Relaxed point defects in MgV2O6 (Pbcn)

Each is one defect in a periodic cell, named by the atoms that it adds and removes. Nearby atoms may have rearranged, and its site needn't be the most stable one. Unless it was free, the lattice is the bulk crystal's, which may come from another functional.

One interstitial Ag atom (AgMg8O48V16, net moment 1 μB), relaxed in r2SCAN with the lattice free:
73
Lattice="-0.0147 5.6078 4.8193 -0.009 -5.6441 4.8616 13.6961 -0.0615 14.4882" pbc="T T T"
O 1.254 0.631 2.901
O 1.462 -3.399 5.132
O 1.343 2.08 5.084
O 1.194 4.623 5.265
O 1.107 -0.768 5.361
V 2.144 -1.878 6.034
V 4.741 0.971 6.002
V 2.212 3.533 6.127
O 3.336 1.978 6.705
O 3.454 -0.853 6.838
O 1.361 -2.319 7.526
O 5.509 0.622 7.474
O 1.253 3.316 7.557
O 1.065 0.634 7.755
V 2.214 1.726 8.258
V 4.485 -1.092 8.415
V 2.269 -3.905 8.517
O 3.509 -4.923 9.188
O 3.409 -2.181 9.173
O 3.469 0.669 9.227
O 3.403 3.576 9.183
O 8.163 0.599 9.455
O 5.455 -0.546 9.924
O 5.767 2.177 10.13
O 5.701 -3.514 10.182
Mg 2.183 0.552 10.773
V 4.823 0.995 10.791
Mg 6.825 -1.752 10.89
V 8.973 1.051 10.931
Mg 6.844 3.876 10.88
O 7.976 -3.462 11.61
O 3.367 -0.921 11.631
O 3.411 1.867 11.609
O 7.944 2.18 11.581
O 8.118 -0.487 11.85
O 5.539 0.559 12.294
O 5.648 -2.097 12.582
O 10.186 -1.934 12.55
O 10.084 0.802 12.553
O 5.671 3.544 12.577
Mg 6.883 -3.788 13.297
V 4.548 -1.068 13.297
V 9.007 -0.983 13.326
Mg 6.836 1.844 13.293
O 12.376 0.52 13.811
O 7.928 -2.069 14.011
O 7.933 3.538 14.009
O 8.134 0.602 14.305
O 5.463 -0.571 14.768
O 10.262 -3.609 15.02
O 10.135 -0.775 14.996
O 10.276 1.994 15.015
V 11.327 -1.841 15.743
V 9.017 1.04 15.749
Ag 13.335 1.045 15.69
V 11.369 3.831 15.718
O 12.408 -0.86 16.522
O 12.249 -3.451 16.705
O 8.141 -0.536 16.721
O 12.128 2.379 16.849
O 10.193 -2.069 17.413
O 10.15 0.758 17.442
V 11.388 -3.913 18.14
Mg 13.588 -1.095 18.165
V 9.012 -1.049 18.163
V 11.374 1.71 18.257
O 12.526 0.628 18.84
O 12.249 -2.354 19.143
O 12.238 3.316 19.146
O 10.156 -0.815 19.809
Mg 13.573 0.902 20.574
O 12.485 -0.763 21.228
Mg 13.608 -1.183 22.97

One interstitial H atom (HMg8O48V16, net moment 1 μB), relaxed in r2SCAN with the lattice free:
73
Lattice="0.0302 5.568 4.8056 -0.0324 -5.5907 4.8316 13.5442 0.0421 14.4527" pbc="T T T"
Mg 0.044 1.047 1.171
O 1.151 0.694 2.885
Mg 0.008 -1.012 3.616
O 1.341 -3.331 5.032
O 1.367 2.239 5.026
O 1.143 -0.677 5.302
V 2.2 -1.764 5.996
Mg 0.014 1.017 5.998
V 4.603 1.02 5.98
V 2.238 3.81 5.983
O 3.327 -3.572 6.742
O 3.44 -0.786 6.745
O 3.359 2.008 6.734
O 1.333 -2.236 7.445
O 5.451 0.54 7.435
O 1.372 3.347 7.434
O 1.143 0.689 7.702
V 2.19 -3.825 8.404
Mg 0.018 -0.981 8.414
V 4.572 -1.043 8.401
V 2.227 1.754 8.38
O 3.453 0.757 9.136
O 3.373 3.554 9.138
O 3.423 -4.819 9.152
O 3.344 -2.033 9.151
O 8.114 0.532 9.372
O 5.445 -0.575 9.851
O 5.632 -3.489 10.125
O 1.163 -0.692 10.114
O 5.659 2.087 10.107
V 4.595 1.007 10.802
V 9.016 1.03 10.834
Mg 6.785 3.779 10.814
Mg 6.779 -1.794 10.854
O 7.924 2.087 11.521
O 7.885 -3.505 11.562
O 3.446 -0.792 11.563
O 8.117 -0.567 11.818
O 5.451 0.533 12.252
O 5.633 -2.128 12.532
O 10.107 0.83 12.467
O 5.667 3.446 12.513
Mg 6.75 -3.823 13.238
V 4.563 -1.049 13.216
Mg 6.788 1.743 13.223
V 8.953 -1.031 13.289
O 7.925 3.45 13.939
O 7.903 -2.13 13.959
O 12.389 0.681 14.008
O 8.119 0.534 14.2
H 11.642 0.19 14.409
O 5.437 -0.576 14.67
O 10.162 -3.557 14.88
O 10.146 -0.732 14.913
O 10.179 2.044 14.927
O 10.133 4.825 14.923
V 11.445 -1.785 15.688
V 9.01 1.016 15.654
V 11.392 3.863 15.679
O 12.453 -0.646 16.356
O 12.208 -3.28 16.545
O 8.098 -0.605 16.629
O 12.222 2.267 16.595
O 10.231 -1.997 17.341
O 10.135 0.771 17.299
O 10.256 3.576 17.332
V 11.142 -3.59 18.01
V 11.341 1.786 18.037
V 8.904 -1.013 18.096
O 12.419 0.733 18.753
O 12.26 3.393 18.998
O 12.21 -2.197 19.05
O 12.416 -0.637 21.178

One interstitial N atom (Mg8NO48V16, net moment 3 μB), relaxed in r2SCAN with the lattice free:
73
Lattice="-0.0249 5.6859 4.8711 0.0283 -5.5877 4.7593 13.6419 -0.213 -14.4412" pbc="T T T"
Mg 13.607 0.803 -13.236
O 12.535 -0.909 -12.567
V 11.624 1.721 -10.614
O 12.596 0.478 -10.105
O 12.417 -2.414 -9.892
O 12.39 3.117 -9.868
O 10.282 -0.953 -9.198
O 10.334 1.815 -9.145
V 11.567 -1.933 -8.477
V 8.946 0.882 -8.382
V 11.36 3.677 -8.257
O 12.569 -0.856 -7.691
O 12.312 -3.563 -7.498
O 8.2 -0.591 -7.513
O 12.337 2.078 -7.462
O 10.244 -2.369 -6.95
O 10.342 3.438 -6.772
O 10.193 0.627 -6.716
V 11.421 1.639 -6.045
V 9.048 -1.175 -5.939
O 7.967 -2.265 -5.313
O 12.491 0.597 -5.299
O 8.041 0.281 -4.937
O 5.437 -0.632 -4.587
O 10.353 -1.065 -4.541
O 10.262 2.072 -4.446
Mg 6.709 -1.985 -3.702
N 8.533 0.243 -3.71
V 4.564 1.01 -3.638
Mg 6.795 3.887 -3.574
V 9.464 1.835 -2.965
O 7.973 -3.558 -2.926
O 3.457 -0.815 -2.895
O 8.047 -0.677 -2.918
O 7.854 2.343 -2.779
O 5.442 0.513 -2.178
O 5.672 -2.163 -1.934
O 5.614 3.518 -1.877
O 10.156 0.679 -1.837
Mg 6.852 -3.832 -1.21
V 4.634 -1.054 -1.246
Mg 6.724 1.773 -1.199
V 9.149 -1.021 -1.082
O 7.955 -2.067 -0.553
O 3.375 -2.027 -0.484
O 3.439 0.791 -0.446
O 8.143 0.573 -0.246
O 5.464 -0.562 0.206
O 5.696 -3.526 0.456
O 1.166 -0.699 0.484
O 5.63 2.089 0.484
V 2.26 -1.76 1.146
V 4.552 1.034 1.211
V 2.223 3.872 1.211
O 3.398 -3.577 1.89
O 3.463 -0.732 1.908
O 3.366 2.06 1.953
O 1.4 -2.246 2.602
O 5.463 0.591 2.65
O 1.357 3.392 2.672
O 1.165 0.732 2.895
V 2.227 -3.813 3.578
Mg 0.074 -0.985 3.552
V 4.604 -0.986 3.589
V 2.197 1.828 3.612
O 3.356 -1.988 4.33
O 3.455 0.844 4.36
O 1.367 -3.343 5.019
O 1.36 2.296 5.068
O 1.179 -0.646 5.291
Mg 0.055 1.055 6.046
O 1.162 0.772 7.741
Mg 0.054 -0.931 8.431

One interstitial Li atom (LiMg8O48V16, net moment 1 μB), relaxed in r2SCAN with the lattice free:
73
Lattice="0.0178 5.5558 4.7907 -0.0079 -5.5881 4.8283 13.6011 0.0796 -14.4144" pbc="T T T"
O 12.456 -0.592 -12.509
O 12.476 0.761 -10.123
O 12.264 3.422 -9.866
O 12.267 -2.146 -9.846
O 10.167 -0.691 -9.142
V 11.399 -1.677 -8.397
V 9.043 1.108 -8.396
V 11.413 3.887 -8.404
O 12.469 -0.6 -7.713
O 12.289 2.306 -7.467
O 12.257 -3.264 -7.434
O 8.195 -0.441 -7.414
O 10.188 0.864 -6.751
O 10.284 3.631 -6.764
O 10.26 -1.934 -6.733
V 11.405 -3.748 -5.979
V 9.035 -0.964 -5.954
Mg 13.578 -0.939 -6.023
V 11.427 1.841 -6.013
O 7.943 -2.044 -5.307
O 12.479 0.76 -5.308
O 7.99 3.524 -5.326
O 8.174 0.623 -5.036
O 5.454 -0.587 -4.596
O 10.263 -3.492 -4.332
O 10.163 -0.701 -4.336
O 10.275 2.087 -4.341
Mg 6.811 -1.756 -3.596
V 4.646 0.904 -3.619
V 9.052 1.098 -3.593
Mg 6.986 3.92 -3.613
O 7.963 -3.406 -2.889
O 3.456 -0.802 -2.932
O 7.972 2.171 -2.906
O 8.166 -0.505 -2.639
O 5.533 0.541 -2.17
O 5.661 3.51 -2.023
O 5.709 -2.091 -1.908
O 10.173 0.826 -1.941
V 4.568 -1.016 -1.325
Mg 6.812 -3.754 -1.193
V 9.027 -0.968 -1.198
Mg 6.832 1.818 -1.226
O 3.469 0.736 -0.518
O 3.382 3.493 -0.526
O 3.3 -2.068 -0.402
O 8.172 0.59 -0.225
O 5.443 -0.605 0.353
O 5.655 -3.537 0.498
O 1.064 -0.644 0.471
O 5.694 2.085 0.467
Li 4.53 -2.138 1.12
V 2.085 -1.79 1.094
V 4.687 0.948 1.158
Mg 0.008 1.036 1.194
V 2.181 3.749 1.177
O 3.412 -3.639 1.922
O 3.35 1.976 1.94
O 3.41 -0.843 1.961
O 1.331 -2.282 2.607
O 5.472 0.584 2.649
O 1.321 3.343 2.608
O 1.148 0.688 2.885
V 2.301 1.716 3.534
V 2.234 -3.86 3.571
V 4.529 -1.061 3.572
Mg 0.03 -1.025 3.58
O 3.455 0.678 4.299
O 1.363 -3.38 5.027
O 1.353 2.217 5.024
O 1.151 -0.739 5.273
Mg 0.039 0.995 5.979
O 1.168 0.635 7.671

One interstitial Fe atom (FeMg8O48V16, net moment 4 μB), relaxed in r2SCAN with the lattice free:
73
Lattice="0.0007 5.5492 4.8249 -0.0149 -5.5627 4.8409 13.703 0.0391 -14.5189" pbc="T T T"
Mg 13.698 1.071 -13.307
O 12.527 -0.611 -12.584
Mg 13.675 -0.921 -10.873
O 12.546 0.744 -10.161
O 12.348 -2.156 -9.895
O 12.338 3.399 -9.916
O 10.239 -0.716 -9.19
V 11.475 -1.699 -8.451
Mg 13.692 1.038 -8.451
V 9.101 1.068 -8.476
V 11.495 3.841 -8.452
O 12.548 -0.625 -7.755
O 12.339 -3.283 -7.479
O 8.287 -0.461 -7.463
O 12.354 2.292 -7.509
O 10.337 -1.961 -6.773
O 10.264 0.844 -6.789
O 10.353 3.599 -6.793
Mg 13.669 -0.959 -6.083
V 11.468 -3.754 -6.032
V 9.11 -0.99 -5.991
V 11.483 1.817 -6.049
O 7.997 -2.066 -5.373
O 12.551 0.745 -5.355
O 8.06 3.495 -5.361
O 8.247 0.603 -5.08
O 5.584 -0.6 -4.545
O 10.323 -3.504 -4.376
O 10.214 -0.727 -4.37
O 10.349 2.057 -4.366
V 4.718 0.826 -3.729
Mg 6.89 -1.807 -3.641
V 9.122 1.057 -3.633
Mg 7.106 3.856 -3.61
O 8.023 -3.42 -2.932
O 3.474 -0.822 -2.925
O 8.053 2.124 -2.923
O 8.223 -0.532 -2.673
O 5.517 0.523 -2.167
O 5.657 3.462 -2.136
O 5.756 -2.121 -1.962
O 10.235 0.796 -1.952
V 4.631 -1.039 -1.374
Mg 6.81 1.84 -1.29
Mg 6.888 -3.761 -1.236
V 9.086 -0.975 -1.232
O 3.48 0.685 -0.491
O 3.345 3.464 -0.473
O 3.386 -2.138 -0.333
O 8.202 0.585 -0.247
O 5.434 -0.794 0.4
O 5.719 1.995 0.439
O 5.762 -3.504 0.46
O 1.024 -0.65 0.476
V 1.932 -1.877 1.133
Fe 4.522 -2.245 1.226
V 4.676 0.945 1.212
V 2.183 3.759 1.176
O 3.439 -0.881 1.91
O 3.406 1.931 1.934
O 3.432 -3.558 1.973
O 1.276 -2.194 2.683
O 5.521 0.554 2.656
O 1.359 3.329 2.658
O 1.118 0.682 2.924
V 2.264 1.746 3.509
V 2.282 -3.84 3.646
V 4.43 -0.941 3.673
O 3.538 0.65 4.411
O 1.37 -3.37 5.097
O 1.293 2.224 5.142
O 1.124 -0.701 5.341
O 1.174 0.696 7.736
